Relaxed point defects in BaLa2ZnSe5 (I4/mcm)

Each is one defect in a periodic cell, named by the atoms that it adds and removes. Nearby atoms may have rearranged, and its site needn't be the most stable one. Unless it was free, the lattice is the bulk crystal's, which may come from another functional.

One Se vacancy (Ba8La16Se39Zn8), relaxed in r2SCAN+rVV10:
71
Lattice="-8.2607 -8.2607 0 8.2607 -8.2607 0 0 -16.5214 14.2324" pbc="T T T"
Se 4.16 -12.364 0.019
La 5.466 -9.563 0.011
Se 0.026 -8.229 0.019
La 2.827 -6.924 0.011
La -1.301 -5.43 0.024
La 1.346 -2.783 -0.001
Se -2.856 -15.246 1.94
Se -5.377 -9.506 1.946
Se 1.276 -13.627 1.952
Se -1.237 -11.113 1.952
Se 7.027 -11.105 1.974
Se 2.879 -9.511 1.965
Se -2.857 -6.986 1.952
Se 1.285 -5.362 1.974
Ba 0.008 -16.515 3.535
Ba -4.126 -12.382 3.535
Ba 4.118 -12.382 3.545
Zn -4.121 -8.25 3.541
Ba 0.008 -8.272 3.545
Zn -4.109 -16.499 3.565
Zn 0.003 -12.387 3.566
Zn 8.239 -12.411 3.581
Se -1.288 -13.677 5.126
Se 1.24 -19.41 5.181
Se -2.935 -17.812 5.207
Se -5.422 -15.324 5.207
Se 2.895 -15.252 5.167
Se 6.979 -13.672 5.204
Se -2.863 -9.495 5.167
Se 1.224 -11.166 5.272
La 1.319 -21.982 7.139
Se 4.112 -20.661 7.11
La -1.331 -19.331 7.139
La 2.801 -17.85 7.119
Se -0.011 -16.539 7.11
La 1.282 -13.779 7.1
La -1.389 -11.108 7.1
La -5.473 -17.863 7.218
La -2.791 -15.18 7.165
La 5.438 -15.212 7.173
Se 0.02 -24.872 7.277
Se -4.221 -20.631 7.277
Se -1.152 -13.542 9.046
Se 2.883 -23.513 9.091
Se -1.247 -21.897 9.083
Se 1.263 -19.387 9.074
Se -2.862 -17.767 9.091
Se 5.372 -17.782 9.066
Se 2.869 -15.278 9.066
Zn -7.696 -20.086 10.114
Zn -4.118 -24.769 10.676
Zn 4.149 -24.762 10.689
Zn 0.018 -20.632 10.69
Ba 4.216 -20.627 10.692
Ba 0.023 -16.434 10.692
Ba -0.021 -24.737 10.756
Ba -4.086 -20.671 10.756
Se -1.157 -27.644 12.188
Se -6.993 -21.807 12.188
Se 2.879 -26.032 12.261
Se -2.848 -23.498 12.271
Se 5.397 -23.514 12.286
Se 1.278 -21.887 12.295
Se -1.236 -19.373 12.295
Se 2.889 -17.762 12.275
La -1.277 -30.188 14.162
Se -4.096 -28.895 14.208
La 1.329 -27.583 14.194
La -2.756 -26.106 14.167
Se -8.245 -24.746 14.208
La -5.456 -23.407 14.167
